Relaxed surfaces of Ni2Rh2Si3AlNaK (P4mm)

Miller indices refer to the conventional cell with roughly a = 4.1 Å, c = 10.9 Å. A slab's termination, or an adsorbate's site, needn't be the most stable one. Unless it was free, the lattice is the bulk crystal's, which may come from another functional.

A (001) slab (1 Al, 1 K, 1 Na, 2 Ni, 2 Rh and 3 Si atoms), relaxed in RPBE with the first 6 atoms held:
10
Lattice="4.1216 0 0 0 4.1216 0 0 0 23.7899" pbc="T T F"
K 0 0 6.553
Si 2.061 2.061 8.352
Rh 2.061 0 9.628
Rh 0 2.061 9.628
Si 0 0 11.049
Al 2.061 2.061 11.26
Ni 2.061 0 12.539
Ni 0 2.061 12.539
Si 0 0 13.668
Na 2.061 2.061 14.754

A (001) slab with H added as an adsorbate (2 Al, 1 H, 2 K, 2 Na, 4 Ni, 4 Rh and 6 Si atoms), relaxed in RPBE with the first 12 atoms held:
21
Lattice="4.1216 4.1216 0 -4.1216 4.1216 0 0 0 23.7899" pbc="T T F"
Na -2.061 2.061 6.536
Na 2.061 2.061 6.536
Si 0 0 7.622
Si 0 4.122 7.622
Ni 0 2.061 8.751
Ni -2.061 4.122 8.751
Ni 2.061 4.122 8.751
Ni 0 6.182 8.751
Al -2.061 2.061 10.03
Al 2.061 2.061 10.03
Si 0 0 10.241
Si 0 4.122 10.241
Rh -0.013 2.061 11.673
Rh -2.061 4.108 11.673
Rh 2.061 4.135 11.673
Rh 0.013 6.182 11.673
Si 2.061 2.061 12.93
Si -2.061 2.061 12.965
H -2.061 2.061 14.628
K 0 0 14.69
K 0 4.122 14.69

A (001) slab with H added as an adsorbate (2 Al, 1 H, 2 K, 2 Na, 4 Ni, 4 Rh and 6 Si atoms), relaxed in RPBE with the first 12 atoms held:
21
Lattice="4.1216 4.1216 0 -4.1216 4.1216 0 0 0 23.7899" pbc="T T F"
K 0 0 6.553
K 0 4.122 6.553
Si -2.061 2.061 8.352
Si 2.061 2.061 8.352
Rh 0 2.061 9.628
Rh -2.061 4.122 9.628
Rh 2.061 4.122 9.628
Rh 0 6.182 9.628
Si 0 0 11.049
Si 0 4.122 11.049
Al -2.061 2.061 11.26
Al 2.061 2.061 11.26
Ni 0 2.024 12.544
Ni -2.097 4.122 12.544
Ni 2.097 4.122 12.544
Ni 0 6.219 12.544
Si 0 4.122 13.65
Si 0 0 13.746
Na -2.061 2.061 14.743
Na 2.061 2.061 14.743
H 0 0 15.343
